Relaxed surfaces of Lu6Ge4O17 (P2/c)

Miller indices refer to the conventional cell with roughly a = 10.9 Å, b = 6.9 Å, c = 10.5 Å, beta = 111.7°. A slab's termination, or an adsorbate's site, needn't be the most stable one. Unless it was free, the lattice is the bulk crystal's, which may come from another functional.

A (021) slab (32 Ge, 48 Lu and 136 O atoms), relaxed in r2SCAN with the first 88 atoms held:
216
Lattice="10.8901 0 0 -3.1454 20.7488 0 0 0 28.0775" pbc="T T F"
O 7.811 5.509 11.69
O 2.448 17.867 11.724
O 9.922 1.167 11.8
Ge 4.134 18.27 11.854
Lu 2.844 1.827 12.043
Ge 9.216 2.771 12.032
Ge 5.995 11.841 12.034
Lu 2.793 13.474 12.084
O 7.35 19.302 12.121
O 6.734 10.257 12.197
Ge -0.187 11.454 12.17
Lu 6.073 4.207 12.315
O -0.439 6.515 12.311
O 2.376 6.548 12.299
O -0.231 18.324 12.284
Lu 6.11 0.804 12.402
O 7.529 2.538 12.386
Lu -2.237 17.527 12.435
O 1.497 11.782 12.538
O 4.312 11.816 12.527
Lu 8.69 14.123 12.523
O 7.233 15.792 12.452
O 4.103 0.006 12.553
O 8.029 8.073 12.64
Ge 4.059 6.876 12.668
O 4.267 19.777 12.716
Lu 1.079 4.856 12.753
Ge 8.767 6.489 12.803
Ge 5.546 15.56 12.805
Lu 1.028 16.503 12.794
Ge 10.628 0.061 12.983
O 4.84 17.163 13.037
O 1.425 0.463 13.113
O 6.952 12.821 13.148
O 10.094 3.719 13.195
Lu 3.015 10.211 13.229
O -0.979 15.785 13.174
O 4.798 5.537 13.53
O 4.305 8.387 13.509
O 1.14 9.047 13.594
O 2.369 3.258 13.674
O -1.143 11.384 13.652
O 2.331 14.92 13.658
Lu 8.009 9.977 13.977
Lu -0.264 19.864 14.101
O 8.521 5.835 14.404
O 5.414 14.921 14.419
O -2.002 18.457 14.426
O 9.75 0.046 14.483
O 6.092 3.555 14.548
O 6.585 0.706 14.569
Lu 4.729 19.631 14.848
O 0.796 5.373 14.883
O 8.723 14.056 14.903
O 0.793 17.02 14.93
O 9.465 8.629 14.964
O 2.904 12.678 15.04
Ge 0.262 9.032 15.095
Ge 2.123 2.603 15.274
Lu 9.811 4.236 15.325
Lu 6.717 13.338 15.283
Ge 2.198 14.282 15.273
O 2.862 1.019 15.437
Ge 6.831 2.216 15.41
O 3.478 10.064 15.361
O 6.787 9.086 15.524
O 6.248 18.059 15.539
Lu -0.908 12.315 15.642
O 0.511 14.049 15.626
Lu -0.945 15.718 15.555
O 3.433 18.026 15.551
O 3.361 6.555 15.692
Lu 4.781 8.289 15.675
O 8.514 2.544 15.779
O 0.439 2.578 15.767
Lu 4.817 4.886 15.763
O 7.975 11.517 15.794
Ge 7.931 18.387 15.908
O 1.011 19.584 15.88
Ge 1.674 6.322 16.045
Lu 8.046 7.265 16.034
O 0.395 10.539 15.956
Lu 4.952 16.367 15.993
Ge 1.75 18 16.044
Ge 3.61 11.572 16.223
O 0.968 7.925 16.277
O 3.079 3.583 16.388
O 5.297 11.974 16.354
O 5.411 12.616 7.945
O 5.927 1.224 8.049
O -1.965 15.86 8.049
O 8.287 3.366 8.063
O 3.474 19.06 8.105
O 9.441 6.136 8.235
O 6.694 18.299 8.215
O 1.258 2.404 8.324
Lu 4.795 17.432 8.413
O 2.841 10.257 8.483
O 0.707 14.655 8.508
Lu -1.066 17.731 8.458
O -0.687 19.858 8.462
O 8.755 11.853 8.577
Lu 9.575 2.072 8.825
O 3.628 3.976 8.832
Ge 0.048 6.514 8.807
Lu 6.663 11.235 8.812
Ge 3.594 20.639 8.775
Ge 1.823 0.681 8.917
O 1.295 5.35 8.883
O 3.43 7.548 8.896
O 0.495 11.753 8.894
O 3.347 15.786 8.93
O 6.686 6.714 9.141
Ge 2.165 11.694 9.084
O 6.14 15.708 9.118
O 8.424 0.286 9.212
Lu -1.063 10.092 9.186
Lu -0.989 13.553 9.166
Ge 1.969 3.752 9.277
Lu 4.803 5.962 9.296
O 0.232 0.378 9.446
Lu 7.967 4.932 9.391
O 0.314 8.075 9.441
O 7.966 9.404 9.416
Lu 4.902 13.97 9.372
Ge 7.815 15.963 9.409
Lu 5.022 2.415 9.492
Ge 1.664 15.724 9.458
O 0.767 17.354 9.45
Ge 3.634 9.08 9.625
O 5.267 9.652 9.785
Lu 6.756 19.45 9.903
O 3.107 1.222 9.972
O 3.013 12.866 9.95
O 6.015 4.199 10.067
O -2.427 17.519 10.168
O 9.474 3.462 10.449
O 8.523 14.693 10.398
O 5.014 18.208 10.39
O 2.705 20.667 10.389
O 6.23 12.512 10.457
Lu 6.781 8.298 10.723
Lu 1.055 19.244 10.788
O 1.746 3.561 11.006
O 2.711 9.295 11.147
O 1.567 15.14 11.133
O 4.993 6.901 11.201
O -0.375 9.982 11.242
O -0.838 12.828 11.308
Lu 0.886 8.16 11.634
O 4.845 2.498 11.741
O 4.659 14.595 11.653
O 6.045 6.595 16.336
Lu 10.004 0.932 16.443
O 3.086 15.246 16.425
O -2.307 17.013 16.77
O -2.77 19.859 16.836
O 5.897 2.191 16.877
O 6.178 14.701 16.944
O 5.033 20.546 16.93
O 9.144 5.531 17.072
Lu 6.69 10.597 17.29
Lu 4.109 0.795 17.354
O 1.416 5.63 17.628
O 1.515 17.329 17.621
O 5.04 9.174 17.689
O 2.731 11.633 17.688
O -0.778 15.149 17.679
O -0.718 12.322 17.91
O 4.875 4.893 18.011
O 7.783 7.871 18.105
O 4.732 16.975 18.127
Lu 0.988 10.391 18.174
O 2.477 20.189 18.292
Ge 7.256 0.012 18.453
O 10.576 1.017 18.636
Lu 5.868 6.678 18.585
O -0.232 8.715 18.631
O 6.977 12.488 18.627
Ge 6.081 14.117 18.619
Lu 2.923 4.16 18.687
Ge -0.07 13.878 18.668
Lu 2.843 15.871 18.705
O -0.221 20.437 18.662
Lu 6.087 3.13 18.781
Ge 8.921 5.341 18.801
O 4.204 2.378 18.936
O 2.467 8.806 18.865
Lu -2.157 16.288 18.912
Lu -2.082 19.75 18.892
O 1.605 14.133 18.959
Ge 5.58 18.147 18.993
O 4.398 14.055 19.148
O 7.461 1.545 19.181
O 9.596 3.743 19.195
O 7.262 5.116 19.245
Ge 9.068 8.411 19.16
O 7.25 18.088 19.183
Ge -0.048 2.579 19.271
Lu 1.315 7.02 19.252
Ge 4.151 9.202 19.303
Lu 1.082 18.606 19.265
O -1.01 17.988 19.5
O 8.432 9.983 19.616
Lu 8.811 12.111 19.619
O 7.038 15.186 19.57
O 4.903 19.584 19.595
Lu 2.949 12.409 19.664
O 1.449 2.956 19.842
O 9.632 6.688 19.753
O 1.051 11.543 19.862
O 2.603 5.727 20.015
O 4.963 7.869 20.029
O 4.271 10.781 19.972
O -1.181 13.981 20.028
O 2.334 17.225 20.133
